Relaxed structures from a DFT study of the fcc Al(111) / CsCl-type NiAl(110) junction

They can include metastable forms and reference structures, such as a clean host or a free molecule. Learned potentials proposed many of the starting structures, and made any amorphous part.

The stack (79 Al and 30 Ni atoms), relaxed in r2SCAN under constraints:
109
Lattice="4.9263 0 0 0 14.0764 0 0 0 34" pbc="T T F"
Al 1.666 0 6.5
Al 4.129 1.408 6.5
Al 1.666 2.815 6.5
Al 4.129 4.223 6.5
Al 1.666 5.631 6.5
Al 4.129 7.038 6.5
Al 1.666 8.446 6.5
Al 4.129 9.853 6.5
Al 1.666 11.261 6.5
Al 4.129 12.669 6.5
Al 3.303 0 8.803
Al 0.84 1.408 8.803
Al 3.303 2.815 8.803
Al 0.84 4.223 8.803
Al 3.303 5.631 8.803
Al 0.84 7.038 8.803
Al 3.303 8.446 8.803
Al 0.84 9.853 8.803
Al 3.303 11.261 8.803
Al 0.84 12.669 8.803
Al 0.009 0.008 11.117
Al 2.473 1.423 11.117
Al 0.005 2.818 11.092
Al 2.482 4.216 11.139
Al 0.026 5.61 11.13
Al 2.477 6.997 11.121
Al 4.922 8.423 11.1
Al 2.476 9.842 11.092
Al 0.014 11.252 11.091
Al 2.485 12.673 11.087
Al 1.652 0.013 13.394
Al 4.103 1.454 13.449
Al 4.127 6.983 13.432
Al 1.63 8.403 13.362
Al 4.094 9.842 13.386
Al 1.68 11.239 13.385
Al 4.122 12.641 13.393
Al 1.605 2.831 13.451
Al 4.113 4.204 13.483
Al 1.653 5.589 13.525
Al 3.391 0.031 15.635
Al 3.249 8.37 15.604
Al 0.788 9.829 15.6
Al 0.891 12.653 15.613
Al 0.808 1.312 15.753
Al 3.003 2.895 15.801
Al 3.629 5.527 15.823
Al 0.914 7.088 15.794
Al 3.311 11.26 15.768
Ni 1.827 8.921 17.615
Ni 4.856 13.557 17.663
Ni 1.766 1.895 17.863
Al 0.863 4.171 17.857
Ni 3.319 4.177 17.851
Ni 4.893 6.424 17.899
Al 4.204 1.83 17.971
Al 2.446 6.54 17.981
Al 4.266 8.893 17.984
Al 0.852 11.218 17.977
Al 2.407 13.506 17.993
Ni 3.321 11.2 18.13
Al 0.859 0.653 19.908
Ni 3.313 0.677 19.929
Ni 0.058 3.014 19.94
Al 2.511 3.013 19.944
Ni 1.659 5.333 19.938
Al 0.869 7.692 19.917
Ni 3.35 7.672 19.934
Al 4.131 5.327 19.955
Al 2.465 9.981 19.959
Ni 0.003 10.066 20.01
Ni 1.712 12.349 20.011
Al 4.178 12.436 19.959
Ni 1.687 1.827 21.977
Al 4.151 1.83 21.964
Al 0.859 4.171 21.974
Ni 3.32 4.172 21.985
Ni 0.034 6.515 21.983
Al 2.496 6.514 21.965
Ni 1.659 8.856 21.969
Al 4.129 8.852 21.983
Al 0.858 11.21 22.001
Ni 3.321 11.21 21.993
Ni 0.063 13.566 21.968
Al 2.519 13.57 21.979
Al 0.858 0.653 23.997
Ni 3.321 0.653 23.997
Ni 0.037 2.999 23.997
Al 2.5 2.999 23.997
Ni 1.679 5.345 23.997
Al 4.142 5.345 23.997
Al 0.858 7.691 23.997
Ni 3.321 7.691 23.997
Ni 0.037 10.037 23.997
Al 2.5 10.037 23.997
Ni 1.679 12.383 23.997
Al 4.142 12.383 23.997
Ni 1.679 1.826 26.024
Al 4.142 1.826 26.024
Al 0.858 4.172 26.024
Ni 3.321 4.172 26.024
Ni 0.037 6.518 26.024
Al 2.5 6.518 26.024
Ni 1.679 8.864 26.024
Al 4.142 8.864 26.024
Al 0.858 11.21 26.024
Ni 3.321 11.21 26.024
Ni 0.037 13.556 26.024
Al 2.5 13.556 26.024

The stack (80 Al and 30 Ni atoms), relaxed in r2SCAN under constraints:
110
Lattice="4.9263 0 0 0 14.0764 0 0 0 34" pbc="T T F"
Al 1.666 0 6.5
Al 4.129 1.408 6.5
Al 1.666 2.815 6.5
Al 4.129 4.223 6.5
Al 1.666 5.631 6.5
Al 4.129 7.038 6.5
Al 1.666 8.446 6.5
Al 4.129 9.853 6.5
Al 1.666 11.261 6.5
Al 4.129 12.669 6.5
Al 3.303 0 8.803
Al 0.84 1.408 8.803
Al 3.303 2.815 8.803
Al 0.84 4.223 8.803
Al 3.303 5.631 8.803
Al 0.84 7.038 8.803
Al 3.303 8.446 8.803
Al 0.84 9.853 8.803
Al 3.303 11.261 8.803
Al 0.84 12.669 8.803
Al 2.468 1.389 11.102
Al 0.007 2.806 11.105
Al 2.483 4.213 11.109
Al 0.027 5.624 11.103
Al 2.502 7.035 11.095
Al 0.033 8.44 11.126
Al 2.493 9.845 11.113
Al 0.01 11.238 11.098
Al 2.442 12.652 11.095
Al 4.921 14.069 11.089
Al 4.056 12.657 13.348
Al 4.113 1.389 13.419
Al 1.634 2.783 13.404
Al 4.112 4.219 13.427
Al 1.702 5.612 13.409
Al 4.154 7.01 13.438
Al 1.698 8.449 13.426
Al 1.632 11.252 13.439
Al 1.59 14.072 13.395
Al 4.142 9.883 13.46
Al 3.295 2.759 15.647
Al 0.616 12.637 15.599
Al 3.171 14.013 15.622
Al 0.856 4.214 15.672
Al 0.95 7.009 15.669
Al 3.521 8.489 15.681
Al 3.321 5.601 15.808
Al 0.989 9.719 15.813
Al 0.853 1.472 15.859
Al 3.138 11.293 15.854
Ni 3.989 12.829 17.624
Ni 2.078 3.346 17.7
Ni 0.25 8.067 17.729
Al 2.947 1.026 18.05
Al 4.558 3.307 18.04
Al 1.247 5.668 18.049
Ni 2.12 10.288 17.952
Al 4.575 10.432 18.044
Al 2.753 7.914 18.093
Al 1.487 12.729 18.065
Ni 0.497 0.968 18.152
Ni 3.723 5.649 18.155
Al 1.315 2.183 20.029
Al 2.891 4.44 20.028
Al 4.582 6.876 20.025
Al 1.256 9.163 20
Ni 3.718 9.197 19.984
Ni 0.52 11.53 20.022
Al 2.964 11.538 20.004
Al 4.556 13.83 20.018
Ni 3.792 2.111 20.073
Ni 0.418 4.512 20.052
Ni 2.122 6.78 20.116
Ni 2.088 13.907 20.087
Ni 0.473 8.007 22.047
Al 4.571 10.351 22.042
Ni 3.744 12.698 22.047
Ni 0.467 0.965 22.075
Al 2.931 0.97 22.078
Ni 2.105 3.313 22.056
Al 4.568 3.316 22.071
Al 1.272 5.652 22.081
Ni 3.739 5.664 22.074
Al 2.934 8.021 22.059
Ni 2.109 10.351 22.056
Al 1.284 12.692 22.067
Al 1.282 2.141 24.082
Ni 3.745 2.141 24.082
Ni 0.461 4.488 24.082
Al 2.924 4.488 24.082
Ni 2.103 6.834 24.082
Al 4.566 6.834 24.082
Al 1.282 9.18 24.082
Ni 3.745 9.18 24.082
Ni 0.461 11.526 24.082
Al 2.924 11.526 24.082
Ni 2.103 13.872 24.082
Al 4.566 13.872 24.082
Ni 0.461 0.968 26.108
Al 2.924 0.968 26.108
Ni 2.103 3.314 26.108
Al 4.566 3.314 26.108
Al 1.282 5.661 26.108
Ni 3.745 5.661 26.108
Ni 0.461 8.007 26.108
Al 2.924 8.007 26.108
Ni 2.103 10.353 26.108
Al 4.566 10.353 26.108
Al 1.282 12.699 26.108
Ni 3.745 12.699 26.108

The stack (80 Al and 30 Ni atoms), relaxed in r2SCAN under constraints:
110
Lattice="4.9263 0 0 0 14.0764 0 0 0 34" pbc="T T F"
Al 1.666 0 6.5
Al 4.129 1.408 6.5
Al 1.666 2.815 6.5
Al 4.129 4.223 6.5
Al 1.666 5.631 6.5
Al 4.129 7.038 6.5
Al 1.666 8.446 6.5
Al 4.129 9.853 6.5
Al 1.666 11.261 6.5
Al 4.129 12.669 6.5
Al 3.303 0 8.803
Al 0.84 1.408 8.803
Al 3.303 2.815 8.803
Al 0.84 4.223 8.803
Al 3.303 5.631 8.803
Al 0.84 7.038 8.803
Al 3.303 8.446 8.803
Al 0.84 9.853 8.803
Al 3.303 11.261 8.803
Al 0.84 12.669 8.803
Al 0.03 -0.001 11.125
Al 2.493 1.401 11.118
Al 0.031 2.807 11.099
Al 2.498 4.214 11.094
Al 0.037 5.62 11.111
Al 2.5 7.031 11.091
Al 0.019 8.443 11.097
Al 2.49 9.858 11.097
Al 0.032 11.262 11.108
Al 2.496 12.668 11.112
Al 1.695 2.817 13.429
Al 4.153 4.2 13.418
Al 1.711 5.651 13.398
Al 4.155 7.046 13.408
Al 1.676 8.437 13.364
Al 4.131 9.863 13.398
Al 1.701 11.244 13.423
Al 4.148 12.651 13.448
Al 1.672 14.067 13.439
Al 4.13 1.403 13.452
Al 0.893 4.344 15.639
Al 3.27 8.467 15.623
Al 0.832 9.736 15.644
Al 0.863 1.433 15.677
Al 3.459 5.569 15.661
Al 0.96 12.626 15.691
Al 3.381 0.011 15.789
Al 3.252 2.754 15.848
Al 0.908 7.046 15.847
Al 3.411 11.331 15.829
Ni 0.03 5.737 17.708
Ni 1.886 8.464 17.688
Ni 2.012 1.265 17.789
Ni 4.902 12.983 17.858
Al 2.507 5.993 18.049
Al 4.344 8.247 18.025
Al 2.492 12.918 18.046
Al 4.397 1.303 18.052
Al 1.02 3.518 18.101
Ni 3.45 3.627 18.058
Ni 3.43 10.604 18.098
Al 0.944 10.709 18.075
Al 0.987 0.079 19.971
Ni 3.448 0.079 19.971
Al 2.629 2.407 20.017
Ni 1.831 4.778 20.044
Al 4.29 4.795 20.014
Al 0.97 7.115 19.972
Ni 3.438 7.113 20.022
Al 2.583 9.425 20.012
Ni 0.116 9.452 20.028
Al 4.262 11.823 20.026
Ni 0.153 2.441 20.096
Ni 1.805 11.787 20.088
Ni 1.801 1.245 22.033
Al 4.265 1.232 22.047
Ni 0.18 5.941 22.042
Al 2.638 5.944 22.05
Ni 1.79 8.282 22.04
Al 4.259 8.28 22.047
Ni 0.179 12.976 22.037
Al 2.638 12.989 22.045
Al 0.999 3.6 22.061
Ni 3.459 3.592 22.06
Al 0.972 10.621 22.057
Ni 3.435 10.63 22.058
Al 0.994 0.071 24.066
Ni 3.457 0.071 24.066
Ni 0.173 2.417 24.066
Al 2.636 2.417 24.066
Ni 1.815 4.763 24.066
Al 4.278 4.763 24.066
Al 0.994 7.109 24.066
Ni 3.457 7.109 24.066
Ni 0.173 9.455 24.066
Al 2.636 9.455 24.066
Ni 1.815 11.801 24.066
Al 4.278 11.801 24.066
Ni 1.815 1.244 26.093
Al 4.278 1.244 26.093
Al 0.994 3.59 26.093
Ni 3.457 3.59 26.093
Ni 0.173 5.936 26.093
Al 2.636 5.936 26.093
Ni 1.815 8.282 26.093
Al 4.278 8.282 26.093
Al 0.994 10.628 26.093
Ni 3.457 10.628 26.093
Ni 0.173 12.974 26.093
Al 2.636 12.974 26.093

The stack (78 Al and 30 Ni atoms), relaxed in r2SCAN under constraints:
108
Lattice="4.9263 0 0 0 14.0764 0 0 0 34" pbc="T T F"
Al 1.666 0 6.5
Al 4.129 1.408 6.5
Al 1.666 2.815 6.5
Al 4.129 4.223 6.5
Al 1.666 5.631 6.5
Al 4.129 7.038 6.5
Al 1.666 8.446 6.5
Al 4.129 9.853 6.5
Al 1.666 11.261 6.5
Al 4.129 12.669 6.5
Al 3.303 0 8.803
Al 0.84 1.408 8.803
Al 3.303 2.815 8.803
Al 0.84 4.223 8.803
Al 3.303 5.631 8.803
Al 0.84 7.038 8.803
Al 3.303 8.446 8.803
Al 0.84 9.853 8.803
Al 3.303 11.261 8.803
Al 0.84 12.669 8.803
Al 2.462 1.423 11.09
Al 4.915 2.839 11.09
Al 2.456 4.249 11.077
Al 0.005 5.65 11.15
Al 0.012 8.425 11.129
Al 2.495 9.842 11.124
Al 0.045 11.241 11.111
Al 2.494 12.648 11.101
Al 0.018 14.074 11.081
Al 2.482 7.049 11.159
Al 1.659 14.062 13.346
Al 4.074 1.421 13.354
Al 1.576 2.856 13.402
Al 4.008 4.236 13.398
Al 4.149 9.832 13.445
Al 4.16 12.63 13.371
Al 1.609 5.621 13.482
Al 1.652 8.437 13.478
Al 1.687 11.207 13.46
Al 4.1 7.035 13.572
Al 0.805 1.448 15.578
Al 3.441 14.014 15.603
Al 3.121 2.696 15.685
Al 0.348 4.308 15.744
Al 3.799 11.252 15.749
Al 1.128 12.745 15.672
Al 0.928 6.982 15.794
Al 3.223 8.581 15.787
Ni 2.163 0.803 17.57
Ni 3.921 3.217 17.838
Ni 0.55 5.487 17.81
Al 2.997 5.475 17.803
Ni 2.077 7.783 17.807
Al 1.174 10.1 17.793
Ni 3.613 10.071 17.811
Ni 0.237 12.341 17.824
Al 4.603 0.753 17.911
Al 1.432 3.125 17.893
Al 2.733 12.462 17.892
Al 4.541 7.781 17.963
Al 2.954 1.925 19.826
Ni 3.706 13.627 19.835
Al 1.242 13.654 19.827
Ni 0.491 1.957 19.858
Ni 2.163 4.296 19.875
Al 4.62 4.303 19.891
Al 1.294 6.623 19.893
Ni 3.743 6.61 19.907
Ni 0.426 8.971 19.892
Al 2.875 8.952 19.894
Ni 2.011 11.28 19.869
Al 4.481 11.275 19.886
Al 4.555 0.749 21.877
Ni 2.093 0.752 21.862
Al 1.292 3.1 21.893
Ni 3.752 3.095 21.9
Ni 0.465 5.448 21.923
Al 2.926 5.441 21.912
Ni 2.09 7.788 21.929
Al 4.553 7.791 21.909
Al 1.251 10.136 21.909
Ni 3.712 10.133 21.921
Ni 0.429 12.482 21.896
Al 2.89 12.481 21.886
Ni 0.447 1.925 23.921
Al 2.91 1.925 23.921
Ni 2.089 4.271 23.921
Al 4.552 4.271 23.921
Al 1.268 6.617 23.921
Ni 3.731 6.617 23.921
Ni 0.447 8.963 23.921
Al 2.91 8.963 23.921
Ni 2.089 11.309 23.921
Al 4.552 11.309 23.921
Al 1.268 13.655 23.921
Ni 3.731 13.655 23.921
Ni 2.089 0.752 25.948
Al 4.552 0.752 25.948
Al 1.268 3.098 25.948
Ni 3.731 3.098 25.948
Ni 0.447 5.444 25.948
Al 2.91 5.444 25.948
Ni 2.089 7.79 25.948
Al 4.552 7.79 25.948
Al 1.268 10.136 25.948
Ni 3.731 10.136 25.948
Ni 0.447 12.482 25.948
Al 2.91 12.482 25.948

The stack (77 Al and 30 Ni atoms), relaxed in r2SCAN under constraints:
107
Lattice="4.9263 0 0 0 14.0764 0 0 0 34" pbc="T T F"
Al 1.666 0 6.5
Al 4.129 1.408 6.5
Al 1.666 2.815 6.5
Al 4.129 4.223 6.5
Al 1.666 5.631 6.5
Al 4.129 7.038 6.5
Al 1.666 8.446 6.5
Al 4.129 9.853 6.5
Al 1.666 11.261 6.5
Al 4.129 12.669 6.5
Al 3.303 0 8.803
Al 0.84 1.408 8.803
Al 3.303 2.815 8.803
Al 0.84 4.223 8.803
Al 3.303 5.631 8.803
Al 0.84 7.038 8.803
Al 3.303 8.446 8.803
Al 0.84 9.853 8.803
Al 3.303 11.261 8.803
Al 0.84 12.669 8.803
Al 2.466 1.425 11.07
Al 0.009 2.832 11.112
Al 2.474 4.244 11.073
Al 0.023 5.653 11.144
Al 2.474 9.847 11.114
Al 0.021 11.266 11.134
Al 2.484 12.639 11.097
Al 4.925 14.057 11.057
Al 2.504 7.058 11.169
Al 0.025 8.432 11.155
Al 4.103 1.365 13.33
Al 1.616 14.073 13.273
Al 1.652 2.844 13.424
Al 4.055 4.218 13.396
Al 1.66 5.603 13.425
Al 4.104 9.871 13.422
Al 1.679 8.462 13.504
Al 1.579 11.242 13.48
Al 4.015 12.68 13.481
Al 4.151 7.024 13.599
Al 0.887 1.369 15.511
Al 2.006 12.947 15.644
Al 3.322 2.275 15.72
Al 0.402 4.23 15.714
Al 4.66 11.278 15.746
Al 1.314 6.864 15.75
Al 3.481 8.67 15.764
Ni 2.246 0.606 17.453
Ni 4.21 3.141 17.748
Ni 0.864 5.412 17.738
Al 3.311 5.401 17.724
Ni 4.081 10.042 17.747
Ni 0.801 12.338 17.74
Al 4.747 0.631 17.802
Al 1.721 3.033 17.805
Ni 2.426 7.707 17.756
Al 1.625 10.042 17.75
Al 4.892 7.723 17.87
Al 3.275 12.392 17.856
Ni 0.79 1.849 19.738
Al 1.63 13.596 19.748
Al 3.259 1.847 19.756
Al 0.019 4.214 19.809
Ni 2.488 4.217 19.784
Al 1.638 6.546 19.817
Ni 4.09 6.529 19.808
Ni 0.815 8.896 19.804
Al 3.265 8.887 19.814
Ni 2.441 11.232 19.796
Al 4.913 11.22 19.809
Ni 4.106 13.559 19.84
Ni 2.451 0.679 21.803
Al 4.918 0.69 21.814
Al 1.632 3.02 21.801
Ni 4.093 3.023 21.826
Ni 0.815 5.369 21.84
Al 3.276 5.367 21.827
Ni 2.447 7.716 21.845
Al 4.912 7.716 21.824
Al 1.627 10.065 21.828
Ni 4.089 10.061 21.837
Ni 0.81 12.418 21.827
Al 3.267 12.405 21.828
Ni 0.807 1.853 23.844
Al 3.27 1.853 23.844
Ni 2.449 4.199 23.844
Al 4.912 4.199 23.844
Al 1.628 6.545 23.844
Ni 4.091 6.545 23.844
Ni 0.807 8.891 23.844
Al 3.27 8.891 23.844
Ni 2.449 11.237 23.844
Al 4.912 11.237 23.844
Al 1.628 13.583 23.844
Ni 4.091 13.583 23.844
Ni 2.449 0.68 25.871
Al 4.912 0.68 25.871
Al 1.628 3.026 25.871
Ni 4.091 3.026 25.871
Ni 0.807 5.372 25.871
Al 3.27 5.372 25.871
Ni 2.449 7.718 25.871
Al 4.912 7.718 25.871
Al 1.628 10.064 25.871
Ni 4.091 10.064 25.871
Ni 0.807 12.41 25.871
Al 3.27 12.41 25.871

The stack (78 Al and 30 Ni atoms), relaxed in r2SCAN under constraints:
108
Lattice="4.9263 0 0 0 14.0764 0 0 0 34" pbc="T T F"
Al 1.666 0 6.5
Al 4.129 1.408 6.5
Al 1.666 2.815 6.5
Al 4.129 4.223 6.5
Al 1.666 5.631 6.5
Al 4.129 7.038 6.5
Al 1.666 8.446 6.5
Al 4.129 9.853 6.5
Al 1.666 11.261 6.5
Al 4.129 12.669 6.5
Al 3.303 0 8.803
Al 0.84 1.408 8.803
Al 3.303 2.815 8.803
Al 0.84 4.223 8.803
Al 3.303 5.631 8.803
Al 0.84 7.038 8.803
Al 3.303 8.446 8.803
Al 0.84 9.853 8.803
Al 3.303 11.261 8.803
Al 0.84 12.669 8.803
Al 0.011 0.007 11.1
Al 2.482 1.418 11.136
Al 0.012 2.814 11.081
Al 2.474 4.226 11.14
Al 0.037 5.61 11.12
Al 2.467 7.009 11.141
Al 4.921 8.448 11.11
Al 2.485 9.864 11.134
Al 4.923 11.242 11.099
Al 2.468 12.666 11.067
Al 4.069 12.675 13.331
Al 4.156 1.466 13.436
Al 1.619 2.836 13.446
Al 4.105 4.201 13.428
Al 4.154 6.986 13.367
Al 1.639 8.476 13.408
Al 1.556 11.286 13.409
Al 1.669 14.056 13.387
Al 1.642 5.625 13.627
Al 4.074 9.864 13.555
Al 3.498 0.073 15.585
Al 3.336 8.065 15.604
Al 4.899 11.854 15.73
Al 1.005 0.985 15.784
Al 2.967 2.922 15.776
Al 4.16 5.374 15.815
Al 0.908 7.464 15.848
Al 2.47 10.545 15.805
Ni 2.058 8.879 17.624
Ni 0.043 13.511 17.584
Ni 1.921 1.859 17.827
Al 1.051 4.131 17.819
Ni 3.509 4.135 17.804
Al 4.365 1.8 17.894
Ni 0.167 6.394 17.877
Al 2.634 6.471 17.863
Al 4.484 8.886 17.884
Ni 3.569 11.207 17.867
Al 2.541 13.494 17.936
Al 1.092 11.19 17.992
Al 1.08 7.671 19.85
Ni 3.548 7.657 19.826
Al 1.027 0.621 19.857
Ni 3.487 0.634 19.86
Ni 0.233 2.983 19.874
Al 2.691 2.978 19.892
Ni 1.853 5.306 19.868
Al 4.318 5.303 19.902
Ni 0.239 10.036 19.932
Al 2.718 9.984 19.868
Al 4.358 12.392 19.873
Ni 1.911 12.327 19.965
Ni 1.871 1.8 21.918
Al 4.335 1.801 21.898
Al 1.049 4.147 21.906
Ni 3.51 4.146 21.92
Ni 0.234 6.493 21.917
Al 2.695 6.495 21.89
Ni 1.872 8.832 21.898
Al 4.334 8.825 21.903
Al 1.057 11.181 21.934
Ni 3.523 11.183 21.92
Ni 0.241 13.536 21.907
Al 2.705 13.543 21.918
Al 1.051 0.628 23.929
Ni 3.515 0.628 23.929
Ni 0.23 2.974 23.929
Al 2.694 2.974 23.929
Ni 1.872 5.32 23.929
Al 4.336 5.32 23.929
Al 1.051 7.666 23.929
Ni 3.515 7.666 23.929
Ni 0.23 10.012 23.929
Al 2.694 10.012 23.929
Ni 1.872 12.358 23.929
Al 4.336 12.358 23.929
Ni 1.872 1.801 25.956
Al 4.336 1.801 25.956
Al 1.051 4.147 25.956
Ni 3.515 4.147 25.956
Ni 0.23 6.493 25.956
Al 2.694 6.493 25.956
Ni 1.872 8.839 25.956
Al 4.336 8.839 25.956
Al 1.051 11.185 25.956
Ni 3.515 11.185 25.956
Ni 0.23 13.531 25.956
Al 2.694 13.531 25.956

One of the parted halves (50 Al atoms), relaxed in r2SCAN with the first 20 atoms held:
50
Lattice="4.9263 0 0 0 14.0764 0 0 0 34" pbc="T T F"
Al 1.666 0 6.5
Al 4.129 1.408 6.5
Al 1.666 2.815 6.5
Al 4.129 4.223 6.5
Al 1.666 5.631 6.5
Al 4.129 7.038 6.5
Al 1.666 8.446 6.5
Al 4.129 9.853 6.5
Al 1.666 11.261 6.5
Al 4.129 12.669 6.5
Al 3.303 0 8.803
Al 0.84 1.408 8.803
Al 3.303 2.815 8.803
Al 0.84 4.223 8.803
Al 3.303 5.631 8.803
Al 0.84 7.038 8.803
Al 3.303 8.446 8.803
Al 0.84 9.853 8.803
Al 3.303 11.261 8.803
Al 0.84 12.669 8.803
Al 0.013 0.002 11.116
Al 2.477 1.41 11.115
Al 0.013 2.817 11.116
Al 2.477 4.226 11.116
Al 0.014 5.633 11.116
Al 2.477 7.04 11.116
Al 0.014 8.448 11.116
Al 2.476 9.856 11.116
Al 0.014 11.263 11.116
Al 2.476 12.671 11.116
Al 1.651 0.003 13.429
Al 4.114 1.41 13.43
Al 1.651 2.818 13.43
Al 4.114 4.225 13.429
Al 1.651 5.634 13.428
Al 4.115 7.041 13.43
Al 1.651 8.449 13.429
Al 4.115 9.856 13.43
Al 1.651 11.264 13.429
Al 4.114 12.671 13.429
Al 0.831 1.402 15.764
Al 3.294 2.809 15.765
Al 0.831 4.216 15.765
Al 3.294 5.624 15.765
Al 0.83 7.033 15.764
Al 3.294 8.439 15.765
Al 0.831 9.847 15.766
Al 3.295 11.255 15.765
Al 0.831 12.663 15.765
Al 3.294 14.071 15.764

One of the parted halves (30 Al and 30 Ni atoms), relaxed in r2SCAN with the first 24 atoms held:
60
Lattice="4.9263 0 0 0 14.0764 0 0 0 34" pbc="T T F"
Al 0.858 0.653 23.997
Ni 3.321 0.653 23.997
Ni 0.037 2.999 23.997
Al 2.5 2.999 23.997
Ni 1.679 5.345 23.997
Al 4.142 5.345 23.997
Al 0.858 7.691 23.997
Ni 3.321 7.691 23.997
Ni 0.037 10.037 23.997
Al 2.5 10.037 23.997
Ni 1.679 12.383 23.997
Al 4.142 12.383 23.997
Ni 1.679 1.826 26.024
Al 4.142 1.826 26.024
Al 0.858 4.172 26.024
Ni 3.321 4.172 26.024
Ni 0.037 6.518 26.024
Al 2.5 6.518 26.024
Ni 1.679 8.864 26.024
Al 4.142 8.864 26.024
Al 0.858 11.21 26.024
Ni 3.321 11.21 26.024
Ni 0.037 13.556 26.024
Al 2.5 13.556 26.024
Al 4.142 1.827 17.847
Al 0.858 4.173 17.847
Al 2.5 6.519 17.847
Al 4.142 8.865 17.848
Al 0.858 11.212 17.847
Al 2.5 13.558 17.848
Ni 1.678 1.827 18.032
Ni 3.321 4.173 18.032
Ni 0.036 6.519 18.032
Ni 1.678 8.865 18.032
Ni 3.322 11.211 18.032
Ni 0.037 13.558 18.032
Al 0.858 0.654 19.942
Al 2.5 3 19.942
Al 4.142 5.346 19.942
Al 0.858 7.692 19.942
Al 2.5 10.038 19.942
Al 4.143 12.384 19.942
Ni 3.321 0.654 19.973
Ni 0.037 3 19.973
Ni 1.679 5.346 19.973
Ni 3.321 7.691 19.973
Ni 0.037 10.038 19.973
Ni 1.679 12.384 19.973
Ni 1.679 1.826 21.969
Al 4.142 1.826 21.98
Al 0.858 4.172 21.98
Ni 3.321 4.172 21.969
Ni 0.037 6.518 21.969
Al 2.5 6.518 21.98
Ni 1.679 8.865 21.969
Al 4.142 8.864 21.98
Al 0.858 11.211 21.98
Ni 3.321 11.21 21.969
Ni 0.037 13.557 21.969
Al 2.5 13.556 21.98
